Relaxed structures from a DFT study of these cases:
- Pt in place of one Mo atom 0.1 Å below the Mo/Si-terminated tetragonal MoSi2(110) surface
- Pt in place of one Mo atom 2.3 Å below the Mo/Si-terminated tetragonal MoSi2(110) surface
- Pt in place of one Mo atom 4.6 Å below the Mo/Si-terminated tetragonal MoSi2(110) surface

They can include metastable forms, forms that only their symmetry keeps from distorting, and reference structures, such as a clean host or a free molecule. Many lattices were held, and may come from another functional. Learned potentials proposed many of the starting structures, and made any amorphous part.

A slab (17 Mo, 1 Pt and 36 Si atoms), relaxed in rev-vdW-DF2 with the first 18 atoms held:
54
Lattice="7.8727 0 0 -3.9298 6.8142 0 0 0 24.9" pbc="T T F"
Si -0.647 1.121 5.5
Mo 1.969 1.136 5.5
Si 4.585 1.15 5.5
Mo -1.965 3.407 5.5
Si 0.651 3.421 5.5
Si 3.292 3.393 5.5
Si -3.283 5.693 5.5
Si -0.642 5.664 5.5
Mo 1.974 5.678 5.5
Mo 0 0 7.773
Si 2.616 0.014 7.773
Si -1.318 2.286 7.773
Si 1.322 2.257 7.773
Mo 3.938 2.271 7.773
Si -2.612 4.529 7.773
Mo 0.004 4.543 7.773
Si 2.62 4.557 7.773
Si 1.327 6.8 7.773
Si -0.646 1.124 10.049
Mo 1.967 1.134 10.041
Si 4.586 1.149 10.041
Mo -1.963 3.409 10.041
Si 0.65 3.419 10.049
Si 3.291 3.394 10.041
Si -3.28 5.692 10.049
Si -0.645 5.664 10.049
Mo 1.974 5.678 10.038
Si 2.617 0.007 12.324
Si -1.313 2.28 12.324
Si 1.316 2.262 12.324
Mo 3.938 2.271 12.303
Si -2.613 4.536 12.324
Mo 0.007 4.544 12.319
Si 2.616 4.565 12.305
Si 1.331 6.792 12.305
Mo 3.94 6.812 12.319
Si 4.604 1.116 14.51
Si 3.272 3.426 14.51
Si -0.639 1.124 14.635
Mo 1.976 1.14 14.559
Si 0.642 3.419 14.635
Mo 5.899 3.402 14.559
Si -3.278 5.698 14.635
Si -0.649 5.658 14.635
Mo 1.973 5.678 14.619
Pt 3.937 2.271 16.581
Mo 0.032 0.019 16.783
Mo -0.029 4.524 16.783
Si 2.607 0.026 16.918
Si 1.328 2.244 16.918
Si -1.326 2.298 16.918
Si 5.267 4.516 16.918
Si 2.601 4.589 16.973
Si 1.344 6.768 16.973

A slab (17 Mo, 1 Pt and 36 Si atoms), relaxed in rev-vdW-DF2 with the first 18 atoms held:
54
Lattice="7.8727 0 0 -3.9298 6.8142 0 0 0 24.9" pbc="T T F"
Si -0.647 1.121 5.5
Mo 1.969 1.136 5.5
Si 4.585 1.15 5.5
Mo -1.965 3.407 5.5
Si 0.651 3.421 5.5
Si 3.292 3.393 5.5
Si -3.283 5.693 5.5
Si -0.642 5.664 5.5
Mo 1.974 5.678 5.5
Mo 0 0 7.773
Si 2.616 0.014 7.773
Si -1.318 2.286 7.773
Si 1.322 2.257 7.773
Mo 3.938 2.271 7.773
Si -2.612 4.529 7.773
Mo 0.004 4.543 7.773
Si 2.62 4.557 7.773
Si 1.327 6.8 7.773
Si -0.642 1.114 10.037
Mo 1.973 1.138 10.047
Si 4.585 1.146 10.043
Mo -1.965 3.407 10.042
Si 0.655 3.419 10.043
Si 3.288 3.395 10.043
Si -3.287 5.7 10.037
Si -0.642 5.668 10.043
Mo 1.97 5.676 10.047
Mo 0 0 12.331
Si 2.62 0.003 12.328
Si -1.305 2.263 12.26
Si 1.315 2.266 12.328
Mo 3.946 2.276 12.313
Mo -0.003 4.539 12.313
Si 2.629 4.548 12.328
Si -2.625 4.551 12.26
Si 1.324 6.811 12.328
Mo 1.956 1.128 14.55
Pt -1.965 3.407 14.497
Mo 1.988 5.687 14.55
Si 4.555 1.113 14.632
Si 0.699 3.43 14.632
Si 3.245 3.385 14.632
Si -0.611 5.701 14.632
Si -0.636 1.103 14.656
Si -3.293 5.711 14.656
Mo 3.987 2.299 16.717
Mo -0.043 4.515 16.717
Mo 0 0 16.773
Si 2.61 0.058 16.96
Si 1.357 2.23 16.959
Si 2.586 4.584 16.96
Si 1.334 6.756 16.96
Si -1.308 2.269 17.108
Si -2.62 4.544 17.108

A slab (17 Mo, 1 Pt and 36 Si atoms), relaxed in rev-vdW-DF2 with the first 18 atoms held:
54
Lattice="7.8727 0 0 -3.9298 6.8142 0 0 0 24.9" pbc="T T F"
Si -0.647 1.121 5.5
Mo 1.969 1.136 5.5
Si 4.585 1.15 5.5
Mo -1.965 3.407 5.5
Si 0.651 3.421 5.5
Si 3.292 3.393 5.5
Si -3.283 5.693 5.5
Si -0.642 5.664 5.5
Mo 1.974 5.678 5.5
Mo 0 0 7.773
Si 2.616 0.014 7.773
Si -1.318 2.286 7.773
Si 1.322 2.257 7.773
Mo 3.938 2.271 7.773
Si -2.612 4.529 7.773
Mo 0.004 4.543 7.773
Si 2.62 4.557 7.773
Si 1.327 6.8 7.773
Mo 1.974 1.138 10.044
Si 4.594 1.136 9.994
Si 7.219 1.13 10.049
Si 0.659 3.413 10.049
Si 3.284 3.407 9.994
Mo 5.903 3.405 10.045
Si -0.646 5.675 10.049
Si 4.594 5.682 10.049
Mo 1.974 5.679 10.062
Si 1.28 2.248 12.342
Si -1.274 2.296 12.342
Pt 3.939 2.272 12.336
Si -2.58 4.562 12.342
Mo 0.022 4.553 12.301
Si 2.605 4.586 12.343
Si -1.343 6.796 12.342
Si 1.344 6.772 12.343
Mo 3.927 6.805 12.301
Si -0.644 1.127 14.645
Mo 1.975 1.139 14.556
Si 0.65 3.417 14.645
Mo 5.904 3.405 14.555
Si -3.276 5.693 14.645
Si -0.647 5.666 14.645
Mo 1.975 5.679 14.561
Si 4.607 1.115 14.73
Si 3.272 3.429 14.729
Mo 0.014 0.008 16.762
Mo 3.939 2.272 16.775
Mo -0.008 4.536 16.762
Si 2.604 0.034 16.931
Si 1.333 2.237 16.932
Si -1.326 2.308 16.931
Si -2.597 4.511 16.932
Si 2.604 4.589 16.957
Si 1.346 6.771 16.958
